Relaxed surfaces of Mg4Ta2O9 (P-3c1)

Miller indices refer to the conventional cell with roughly a = 5.2 Å, c = 14.0 Å. A slab's termination, or an adsorbate's site, needn't be the most stable one. Unless it was free, the lattice is the bulk crystal's, which may come from another functional.

A (0001) slab (8 Mg, 18 O and 4 Ta atoms), relaxed in r2SCAN+rVV10:
30
Lattice="5.1384 0 0 -2.5692 4.45 0 0 0 28.4182" pbc="T T F"
Mg 0 2.967 8.049
O 1.674 0.126 8.383
O 4.192 1.387 8.383
O 1.842 2.937 8.383
Ta 0 0 9.218
Mg 2.569 1.483 9.729
O 0.749 1.305 10.702
O -1.813 3.149 10.702
O 1.065 4.446 10.702
Mg 0 2.967 11.583
Ta 0 0 12.2
O -0.738 1.542 13.027
O 1.603 3.039 13.027
O -0.864 4.318 13.027
Mg 2.569 1.483 13.965
Mg 0 2.967 14.454
O 3.434 0.132 15.391
O 0.966 1.411 15.391
O 3.308 2.908 15.391
Ta 0 0 16.218
Mg 2.569 1.483 16.835
O 1.504 0.004 17.717
O 4.383 1.301 17.717
O 1.821 3.145 17.717
Mg 0 2.967 18.689
Ta 0 0 19.2
O 0.728 1.513 20.036
O -1.623 3.063 20.036
O 0.895 4.324 20.036
Mg 2.569 1.483 20.369

A (10-12) slab (24 Mg, 54 O and 12 Ta atoms), relaxed in r2SCAN+rVV10:
90
Lattice="5.1384 0 0 0 16.5652 0 0 0 27.2901" pbc="T T F"
O 1.593 5.238 7.526
O 0.976 13.52 7.526
Mg 0.027 6.127 8.244
Mg 2.542 14.41 8.244
O 4.262 4.329 8.546
O 3.445 12.611 8.546
O 3.465 6.982 8.791
O 4.243 15.264 8.791
Ta 2.615 5.12 9.028
Ta 5.092 13.403 9.028
Mg 0.075 2.973 9.571
Mg 2.494 11.256 9.571
O 0.692 1.044 9.778
O 1.877 9.326 9.778
O 1.111 6.445 9.856
O 1.459 14.727 9.856
O 1.876 3.579 9.988
O 0.693 11.862 9.988
Ta 2.602 7.723 10.519
Ta 5.106 16.006 10.519
Mg 2.431 1.702 10.619
Mg 0.139 9.984 10.619
O 3.319 5.749 10.992
O 4.388 14.031 10.992
O 3.415 0.065 11.174
O 4.141 2.81 11.244
O 4.293 8.348 11.174
O 3.567 11.093 11.244
Mg 0.011 6.407 11.544
Mg 2.558 14.69 11.544
Mg 2.551 4.208 11.949
Mg 0.018 12.491 11.949
O 1.634 7.688 12.218
O 0.935 15.971 12.218
O 1.7 2.179 12.411
O 0.869 10.461 12.411
O 0.697 4.741 12.534
O 1.873 13.024 12.534
Ta 5.1 2.771 12.895
Ta 2.607 11.053 12.895
Mg 2.547 0.487 13.234
Mg 0.022 8.769 13.234
O 4.384 6.866 13.546
O 3.324 15.149 13.546
O 3.628 4.056 13.645
O 4.08 12.338 13.645
O 4.384 1.246 13.744
O 3.324 9.528 13.744
Mg 2.547 7.625 14.056
Mg 0.022 15.908 14.056
Ta 5.1 5.341 14.395
Ta 2.607 13.624 14.395
O 0.697 3.37 14.756
O 1.873 11.653 14.756
O 1.7 5.933 14.879
O 0.869 14.216 14.879
O 1.634 0.423 15.072
O 0.935 8.706 15.072
Mg 2.551 3.904 15.341
Mg 0.018 12.186 15.341
Mg 0.011 1.704 15.746
Mg 2.558 9.987 15.746
O 4.141 5.301 16.046
O 3.567 13.584 16.046
O 3.415 8.046 16.116
O 4.293 16.329 16.116
O 3.319 2.363 16.299
O 4.388 10.646 16.299
Mg 2.431 6.41 16.671
Mg 0.139 14.692 16.671
Ta 2.602 0.388 16.771
Ta 5.106 8.671 16.771
O 1.876 4.532 17.302
O 0.693 12.815 17.302
O 1.111 1.667 17.434
O 1.459 9.949 17.434
O 0.692 7.068 17.513
O 1.877 15.35 17.513
Mg 0.075 5.138 17.719
Mg 2.494 13.421 17.719
Ta 2.615 2.992 18.262
Ta 5.092 11.274 18.262
O 3.465 1.13 18.499
O 4.243 9.413 18.499
O 4.262 3.783 18.744
O 3.445 12.065 18.744
Mg 0.027 1.985 19.046
Mg 2.542 10.267 19.046
O 1.593 2.874 19.764
O 0.976 11.157 19.764

A (10-13) slab (32 Mg, 72 O and 16 Ta atoms), relaxed in r2SCAN+rVV10:
120
Lattice="5.1384 0 0 2.5692 19.3241 0 0 0 31.4121" pbc="T T F"
O 6.152 18.356 7.465
O 3.475 17.229 8.22
Mg 2.568 19.025 8.403
Ta 5.148 17.821 8.884
O 1.688 0.374 9.136
O 4.152 6.88 9.129
Mg 2.59 15.883 9.216
O 5.883 16.167 9.501
O 1.68 5.781 9.957
Mg 2.583 7.599 10.008
O 6.597 18.888 10.052
O 3.229 2.33 10.59
Ta 5.17 6.462 10.58
O 3.426 14.943 10.645
Mg 2.621 4.25 10.714
O 6.023 8.338 10.712
Ta 2.492 0.606 10.981
O 4.329 17.896 10.952
O 4.426 4.772 11.222
Mg 5.067 16.045 11.434
Mg 4.977 2.802 11.48
O 3.667 7.608 11.649
O 5.964 13.967 11.642
Mg 2.506 18.392 11.704
O 0.801 1.087 11.759
O 4.447 10.452 12.14
Ta 2.483 14.589 12.226
O 1.54 3.777 12.32
Mg 5.052 12.398 12.349
O 6.909 16.539 12.31
Ta 5.161 8.726 12.548
O 3.46 0.192 12.634
O 5.873 6.696 12.628
O 3.225 12.884 12.805
Mg 2.696 10.908 13.078
O 4.029 15.664 13.243
O 4.242 2.917 13.331
Mg 5.104 4.989 13.267
Mg 2.568 7.227 13.293
O 1.716 9.201 13.312
Mg 5.082 1.063 13.736
O 3.271 18.438 13.738
Ta 2.502 3.374 13.921
O 3.253 5.405 13.95
O 6.141 11.88 13.926
O 4.197 8.353 14.21
O 6.951 14.798 14.23
Ta 2.571 16.764 14.29
Mg 5.113 19.06 14.423
O 1.769 1.732 14.452
O 1.047 4.513 14.905
O 3.441 11.034 14.925
Mg 2.595 13.082 14.885
Mg 5.134 15.322 14.894
O 6.004 17.284 14.958
O 1.809 7.288 15.35
Mg 2.595 9.208 15.413
O 4.154 0.72 15.531
Ta 5.179 11.502 15.541
O 4.451 13.511 15.551
O 3.257 3.617 15.861
Ta 2.529 5.626 15.871
O 3.554 16.408 15.881
Mg 5.112 7.92 15.999
O 5.899 9.84 16.062
Mg 2.574 1.806 16.518
Mg 5.113 4.046 16.527
O 4.267 6.094 16.487
O 6.661 12.615 16.507
O 4.273 19.168 16.454
O 5.939 15.396 16.96
Mg 5.164 17.392 16.989
Ta 5.137 0.364 17.122
O 0.756 2.33 17.183
O 3.511 8.775 17.203
O 1.567 5.248 17.486
O 4.455 11.723 17.462
Ta 5.206 13.754 17.491
Mg 2.626 16.065 17.676
O 7.006 18.014 17.674
O 5.991 7.927 18.1
Mg 5.139 9.901 18.119
Mg 2.603 12.139 18.145
O 3.466 14.211 18.081
O 3.678 1.464 18.169
Mg 5.012 6.22 18.334
O 4.483 4.244 18.607
O 1.835 10.432 18.784
O 4.247 16.936 18.778
Ta 2.547 8.402 18.864
O 0.798 0.589 19.102
Mg 2.656 4.73 19.063
O 6.168 13.351 19.093
Ta 5.225 2.539 19.186
O 3.261 6.676 19.272
O 6.907 16.041 19.653
Mg 2.632 18.06 19.708
O 1.743 3.161 19.77
O 4.04 9.52 19.763
Mg 2.731 14.325 19.932
Mg 2.64 1.083 19.978
O 3.281 12.356 20.191
Ta 5.216 16.522 20.431
O 5.948 18.556 20.46
O 1.685 8.79 20.701
Mg 5.087 12.878 20.698
O 4.281 2.185 20.767
Ta 2.538 10.666 20.832
O 4.479 14.798 20.823
Mg 5.125 9.529 21.404
O 3.68 17.564 21.36
O 6.028 11.347 21.455
O 1.825 0.961 21.912
Mg 5.118 1.245 22.196
O 3.556 10.248 22.283
O 6.02 16.754 22.276
Ta 5.129 18.631 22.529
Mg 2.57 17.427 23.009
O 6.802 19.224 23.192
O 4.124 18.096 23.948

A (10-11) slab (24 Mg, 54 O and 12 Ta atoms), relaxed in r2SCAN+rVV10:
90
Lattice="5.1384 0 0 2.5692 14.6628 0 0 0 29.6142" pbc="T T F"
O 3.556 0.161 7.577
Mg 5.113 1.212 8.052
O 1.684 2.167 8.353
O 3.446 4.532 8.719
O 3.453 14.195 8.771
Ta 2.518 0.441 9.052
Mg 5.087 5.404 9.257
O 1.274 6.949 9.54
O 4.049 1.87 9.563
Ta 2.6 3.323 9.821
Mg 4.992 8.217 10.143
Mg 2.474 13.219 10.118
O 0.903 4.113 10.332
O 3.242 8.981 10.311
O 5.821 13.886 10.397
O 4.128 6.439 10.7
O 1.812 1.528 10.796
O 6.951 11.422 10.78
Ta 2.415 7.201 11.058
Mg 5.158 2.316 11.187
O 3.524 3.71 11.509
Mg 5.245 12.283 11.457
O 6.157 8.691 11.578
O 3.543 13.464 11.787
Ta 2.553 10.091 11.9
Mg 5.082 5.016 12.037
Mg 2.588 0.35 12.135
O 1.741 5.98 12.341
O 4.261 10.8 12.346
O 4.434 1.001 12.586
O 3.26 8.235 12.739
O 0.733 3.297 13.009
O 6.003 13.158 13.08
Mg 5.09 9.021 13.24
Mg 2.566 4.149 13.269
Ta 2.601 13.881 13.389
O 6.74 10.445 13.553
O 1.511 0.617 13.825
O 4.133 5.501 13.768
Mg 2.548 6.946 14.107
Ta 5.151 2.07 14.257
Mg 5.16 11.747 14.29
O 3.437 2.787 14.602
O 5.844 7.671 14.553
O 3.335 12.606 14.603
O 1.701 5.123 15.012
O 4.373 9.967 15.012
O 4.433 0.239 15.061
Mg 2.548 10.826 15.324
Ta 5.126 5.84 15.357
Mg 2.591 0.964 15.507
O 1.005 2.409 15.847
O 3.628 7.293 15.789
O 6.106 12.128 16.061
Ta 5.107 8.692 16.225
Mg 2.572 3.761 16.345
Mg 2.618 13.552 16.374
O 1.705 9.415 16.534
O 4.405 4.613 16.605
O 4.448 14.338 16.875
O 5.843 6.909 17.028
O 3.397 1.93 17.273
O 3.447 11.773 17.268
Mg 2.551 7.56 17.479
Mg 5.195 2.894 17.577
Ta 5.155 12.482 17.714
O 4.165 9.109 17.827
O 6.69 13.882 18.036
O 1.614 4.2 18.105
Mg 2.462 10.29 18.157
Mg 5.119 5.594 18.427
Ta 2.723 0.709 18.556
O 3.326 6.382 18.819
O 5.895 11.151 18.834
O 1.01 1.471 18.914
O 1.886 8.687 19.217
O 4.235 3.797 19.282
O 4.466 13.592 19.304
Mg 5.234 9.354 19.496
Mg 2.716 14.356 19.471
Ta 2.538 4.587 19.794
O 3.864 0.961 20.074
O 1.09 6.041 20.051
Mg 5.19 2.506 20.357
Ta 2.62 7.469 20.562
O 4.255 8.378 20.843
O 1.692 3.378 20.895
O 3.455 5.743 21.261
Mg 5.164 6.698 21.563
O 1.583 7.749 22.037

A (0001) slab (16 Mg, 36 O and 8 Ta atoms), relaxed in r2SCAN+rVV10 with the first 32 atoms held:
60
Lattice="5.1384 0 0 -2.5692 4.45 0 0 0 42.3895" pbc="T T F"
Mg 2.569 1.483 13.983
Mg 0 2.967 14.436
O 3.423 0.128 15.39
O 0.968 1.422 15.39
O 3.317 2.9 15.39
Ta 0 0 16.2
Mg 2.569 1.483 16.868
O 1.486 0 17.702
O -0.743 1.287 17.702
O 1.826 3.163 17.702
Mg 0 2.967 18.536
Ta 0 0 19.204
O 0.748 1.55 20.014
O -1.601 3.028 20.014
O 0.853 4.323 20.014
Mg 2.569 1.483 20.968
Mg 0 2.967 21.421
O 1.716 0.128 22.375
O 4.17 1.422 22.375
O 1.822 2.9 22.375
Ta 0 0 23.186
Mg 2.569 1.483 23.853
O 3.652 0 24.688
O 0.743 1.287 24.688
O -1.826 3.163 24.688
Mg 0 2.967 25.522
Ta 0 0 26.189
O -0.748 1.55 27
O 1.601 3.028 27
O -0.853 4.323 27
Mg 2.569 1.483 27.954
Mg 0 2.967 28.407
Mg 0 2.967 8.046
O 1.674 0.127 8.378
O 4.191 1.386 8.378
O 1.842 2.937 8.378
Ta 0 0 9.214
Mg 2.569 1.483 9.726
O 0.748 1.305 10.697
O -1.813 3.15 10.697
O 1.065 4.445 10.697
Mg 0 2.967 11.579
Ta 0 0 12.195
O -0.74 1.541 13.024
O 1.605 3.039 13.024
O -0.865 4.32 13.024
O 3.434 0.13 29.365
O 0.964 1.411 29.365
O 3.309 2.909 29.365
Ta 0 0 30.194
Mg 2.569 1.483 30.81
O 1.504 0.005 31.693
O 4.382 1.3 31.693
O 1.821 3.145 31.693
Mg 0 2.967 32.664
Ta 0 0 33.176
O 0.727 1.513 34.011
O -1.622 3.064 34.011
O 0.895 4.323 34.011
Mg 2.569 1.483 34.344

A (10-12) slab (40 Mg, 90 O and 20 Ta atoms), relaxed in r2SCAN+rVV10 with the first 58 atoms held:
150
Lattice="5.1384 0 0 0 16.5652 0 0 0 34.7964" pbc="T T F"
O 4.391 1.273 13.71
O 3.317 9.556 13.71
Mg 2.569 7.608 14.149
Mg 0 15.89 14.149
Ta 0 5.322 14.452
Ta 2.569 13.605 14.452
O 0.743 3.364 14.731
O 1.826 11.647 14.731
O 1.601 0.479 14.956
O 1.716 5.937 14.995
O 0.968 8.761 14.956
O 0.853 14.22 14.995
Mg 2.569 3.962 15.344
Mg 0 12.245 15.344
Mg 0 1.758 15.699
Mg 2.569 10.041 15.699
O 3.423 8.066 16.048
O 4.285 16.348 16.048
O 4.17 5.242 16.087
O 3.538 13.524 16.087
O 3.312 2.356 16.313
O 4.395 10.639 16.313
Ta 2.569 0.398 16.591
Ta 0 8.681 16.591
Mg 2.569 6.396 16.894
Mg 0 14.678 16.894
O 1.822 4.448 17.333
O 0.748 12.73 17.333
O 1.083 1.665 17.398
O 1.486 9.948 17.398
O 0.748 7.165 17.463
O 1.822 15.447 17.463
Mg 0 5.217 17.902
Mg 2.569 13.499 17.902
Ta 2.569 2.932 18.205
Ta 0 11.214 18.205
O 3.312 0.973 18.484
O 4.395 9.256 18.484
O 4.285 3.547 18.748
O 3.538 6.371 18.71
O 3.423 11.829 18.748
O 4.17 14.653 18.71
Mg 0 1.571 19.097
Mg 2.569 9.854 19.097
Mg 0 7.65 19.452
Mg 2.569 15.933 19.452
O 1.601 2.851 19.84
O 0.853 5.675 19.802
O 0.968 11.134 19.84
O 1.716 13.958 19.802
O 1.826 8.248 20.066
O 0.743 16.531 20.066
Ta 2.569 6.29 20.345
Ta 0 14.573 20.345
Mg 0 4.005 20.648
Mg 2.569 12.287 20.648
O 4.391 2.057 21.087
O 3.317 10.339 21.087
O 1.606 5.265 7.522
O 0.963 13.548 7.522
Mg 0.041 6.143 8.253
Mg 2.528 14.426 8.253
O 4.274 4.34 8.531
O 3.434 12.622 8.531
O 3.479 6.991 8.801
O 4.229 15.274 8.801
Ta 2.63 5.133 9.021
Ta 5.078 13.415 9.021
Mg 0.084 2.976 9.547
Mg 2.485 11.259 9.547
O 0.682 1.038 9.784
O 1.887 9.321 9.784
O 1.125 6.445 9.87
O 1.444 14.727 9.87
O 1.883 3.584 9.963
O 0.686 11.866 9.963
Ta 2.61 7.719 10.541
Ta 5.098 16.002 10.541
Mg 2.437 1.711 10.585
Mg 0.133 9.994 10.585
O 3.339 5.746 10.993
O 4.369 14.029 10.993
O 3.394 0.065 11.185
O 4.148 2.828 11.218
O 4.314 8.347 11.185
O 3.56 11.111 11.218
Mg 0.027 6.387 11.566
Mg 2.542 14.67 11.566
Mg 2.568 4.208 11.951
Mg 0.001 12.491 11.951
O 1.663 7.672 12.239
O 0.907 15.954 12.239
O 1.71 2.188 12.373
O 0.859 10.471 12.373
O 0.727 4.75 12.554
O 1.842 13.032 12.554
Ta 5.115 2.79 12.862
Ta 2.593 11.073 12.862
Mg 2.554 0.477 13.146
Mg 0.015 8.76 13.146
O 4.417 6.85 13.589
O 3.291 15.133 13.589
O 3.65 4.057 13.654
O 4.058 12.339 13.654
O 4.058 7.556 21.142
O 3.65 15.838 21.142
O 3.291 4.762 21.207
O 4.417 13.045 21.207
Mg 2.554 2.853 21.65
Mg 0.015 11.135 21.65
Ta 5.115 0.54 21.935
Ta 2.593 8.822 21.935
O 1.842 6.863 22.242
O 0.727 15.145 22.242
O 1.71 1.142 22.424
O 0.859 9.424 22.424
O 0.907 3.941 22.558
O 1.663 12.223 22.558
Mg 0.001 7.404 22.846
Mg 2.568 15.687 22.846
Mg 2.542 5.226 23.23
Mg 0.027 13.508 23.23
O 4.148 0.502 23.578
O 3.394 3.265 23.611
O 3.56 8.784 23.578
O 4.314 11.548 23.611
O 4.369 5.866 23.803
O 3.339 14.149 23.803
Mg 2.437 1.619 24.211
Mg 0.133 9.901 24.211
Ta 5.098 3.893 24.256
Ta 2.61 12.176 24.256
O 0.686 8.029 24.833
O 1.883 16.312 24.833
O 1.444 5.168 24.927
O 1.125 13.45 24.927
O 0.682 2.292 25.012
O 1.887 10.574 25.012
Mg 0.084 0.354 25.25
Mg 2.485 8.637 25.25
Ta 5.078 6.48 25.776
Ta 2.63 14.763 25.776
O 4.229 4.621 25.995
O 3.479 12.904 25.995
O 3.434 7.273 26.265
O 4.274 15.555 26.265
Mg 2.528 5.469 26.543
Mg 0.041 13.752 26.543
O 0.963 6.347 27.275
O 1.606 14.63 27.275
